Relaxed surfaces of Ni5BeB2 (I4/mcm)

Miller indices refer to the conventional cell with roughly a = 5.4 Å, c = 9.7 Å. A slab's termination, or an adsorbate's site, needn't be the most stable one. Unless it was free, the lattice is the bulk crystal's, which may come from another functional.

A (001) slab with B6Ni20 beyond the crystal's formula (B22Be8Ni60), relaxed in r2SCAN:
90
Lattice="7.6123 0 0 0 7.6123 0 0 0 26.3451" pbc="T T F"
Ni 5.725 0.644 7.083
Ni 0.644 1.903 7.093
Ni 3.136 1.903 7.078
Ni 5.725 3.162 7.083
Ni 1.821 4.491 7.123
Ni 4.541 5.709 7.079
Ni 7.086 5.709 7.14
Ni 1.821 6.928 7.123
B 1.897 0.898 8.334
B 4.739 1.903 8.3
B 6.694 1.903 8.344
B 1.897 2.909 8.334
Ni 3.799 3.818 8.339
B 5.761 4.747 8.335
B 2.869 5.709 8.274
B 5.761 6.672 8.335
Ni 3.799 7.601 8.339
Ni 7.606 0.009 8.416
Ni 7.606 3.797 8.416
Ni 3.164 1.903 9.732
Ni 1.926 4.495 9.742
Ni 4.453 5.709 9.735
Ni 1.926 6.924 9.742
Ni 5.687 0.671 9.756
Ni 0.705 1.903 9.777
Ni 5.687 3.135 9.756
Ni 6.886 5.709 9.799
Be 0.008 3.818 10.744
Be 0.008 7.6 10.744
Be 3.792 3.811 10.751
Be 3.792 7.608 10.751
Ni 1.902 0.636 11.817
Ni 4.433 1.903 11.819
Ni 6.972 1.903 11.824
Ni 1.902 3.17 11.817
Ni 5.707 4.441 11.824
Ni 0.652 5.709 11.809
Ni 3.173 5.709 11.822
Ni 5.707 6.977 11.824
Ni 0 0 13.173
Ni 3.806 0 13.173
B 5.705 0.95 13.169
B 0.947 1.903 13.169
B 2.851 1.903 13.168
B 5.705 2.856 13.169
Ni 0 3.806 13.173
Ni 3.806 3.806 13.173
B 1.907 4.756 13.176
B 4.761 5.709 13.177
B 6.665 5.709 13.176
B 1.907 6.662 13.176
Ni 1.906 0.635 14.522
Ni 4.439 1.903 14.523
Ni 6.96 1.903 14.536
Ni 1.906 3.171 14.522
Ni 5.711 4.443 14.528
Ni 0.64 5.709 14.522
Ni 3.179 5.709 14.526
Ni 5.711 6.976 14.528
Be 3.821 0.005 15.595
Be 7.604 0.012 15.601
Be 3.821 3.802 15.595
Be 7.604 3.794 15.601
Ni 0.726 1.903 16.546
Ni 5.686 0.689 16.603
Ni 3.159 1.903 16.61
Ni 5.686 3.117 16.603
Ni 1.926 4.478 16.589
Ni 4.448 5.709 16.613
Ni 6.908 5.709 16.568
Ni 1.926 6.941 16.589
Ni 0.006 3.815 17.929
Ni 0.006 7.604 17.929
Ni 3.813 0.012 18.006
B 1.852 0.941 18.01
B 1.852 2.865 18.01
Ni 3.813 3.794 18.006
B 5.715 4.704 18.011
B 0.918 5.709 18.002
B 2.874 5.709 18.045
B 5.715 6.715 18.011
B 4.743 1.903 18.071
Ni 5.792 0.685 19.222
Ni 0.526 1.903 19.205
Ni 5.792 3.121 19.222
Ni 3.072 1.903 19.266
Ni 1.887 4.45 19.262
Ni 4.476 5.709 19.268
Ni 6.968 5.709 19.252
Ni 1.887 6.968 19.262

A (001) slab with B2Be3Ni3 beyond the crystal's formula (B24Be14Ni58), relaxed in r2SCAN:
96
Lattice="7.6123 0 0 0 7.6123 0 0 0 28.435" pbc="T T F"
Be 0.004 -0.001 7.136
Be 0.004 3.806 7.136
Ni 1.845 0.57 8.102
Ni 4.44 1.903 8.104
Ni 7.081 1.903 8.07
Ni 1.845 3.234 8.101
Ni 5.782 4.39 8.091
Ni 0.599 5.709 8.1
Ni 5.781 7.027 8.091
Be 3.179 5.71 8.195
B 5.675 0.963 9.348
B 2.856 1.902 9.289
B 5.675 2.842 9.348
Ni 3.794 3.883 9.313
B 4.785 5.709 9.335
Ni 3.794 7.535 9.313
B 0.981 1.903 9.4
B 1.895 4.762 9.41
B 6.638 5.709 9.403
B 1.895 6.655 9.411
Ni 7.611 0.006 9.479
Ni 7.611 3.8 9.479
Ni 4.386 1.903 10.738
Ni 1.944 0.65 10.763
Ni 6.902 1.903 10.768
Ni 1.944 3.155 10.763
Ni 5.683 4.44 10.771
Ni 0.639 5.709 10.793
Ni 3.167 5.709 10.769
Ni 5.683 6.977 10.771
Be -0.001 0.01 11.806
Be -0.001 3.795 11.806
Be 3.808 3.807 11.799
Be 3.808 7.611 11.799
Ni 5.707 0.635 12.862
Ni 0.641 1.903 12.853
Ni 3.18 1.903 12.856
Ni 5.707 3.171 12.862
Ni 1.901 4.438 12.857
Ni 4.434 5.709 12.858
Ni 6.968 5.709 12.869
Ni 1.901 6.98 12.857
Ni 0 0 14.218
Ni 3.806 0 14.218
B 1.911 0.951 14.215
B 4.758 1.903 14.221
B 6.662 1.903 14.218
B 1.911 2.855 14.215
Ni 0 3.806 14.218
Ni 3.806 3.806 14.218
B 5.701 4.758 14.22
B 0.95 5.709 14.217
B 2.854 5.709 14.214
B 5.701 6.661 14.22
Ni 5.711 0.633 15.578
Ni 0.644 1.903 15.566
Ni 3.179 1.903 15.577
Ni 5.711 3.174 15.578
Ni 1.905 4.441 15.573
Ni 4.432 5.709 15.579
Ni 6.971 5.709 15.582
Ni 1.905 6.977 15.573
Be 3.804 0.001 16.636
Be 0.001 3.817 16.629
Be 3.804 3.806 16.637
Be 0.001 7.602 16.629
Ni 6.973 1.904 17.642
Ni 1.929 0.635 17.664
Ni 4.445 1.903 17.666
Ni 1.929 3.172 17.664
Ni 5.668 4.457 17.672
Ni 0.71 5.71 17.667
Ni 3.226 5.71 17.697
Ni 5.669 6.963 17.672
B 5.718 0.957 19.024
B 0.974 1.904 19.032
B 5.717 2.85 19.025
Ni 0.001 3.813 18.956
B 6.631 5.71 19.035
Ni 0.002 7.607 18.956
Ni 3.818 0.077 19.122
B 2.827 1.904 19.1
Ni 3.819 3.73 19.122
B 1.937 4.77 19.087
B 4.756 5.71 19.146
B 1.937 6.65 19.087
Be 4.433 1.903 20.24
Ni 1.831 0.585 20.344
Ni 7.014 1.903 20.335
Ni 1.831 3.223 20.344
Ni 5.768 4.378 20.334
Ni 3.172 5.71 20.331
Ni 5.768 7.042 20.333
Ni 0.531 5.71 20.365
Be 7.608 0.001 21.299
Be 7.608 3.806 21.299
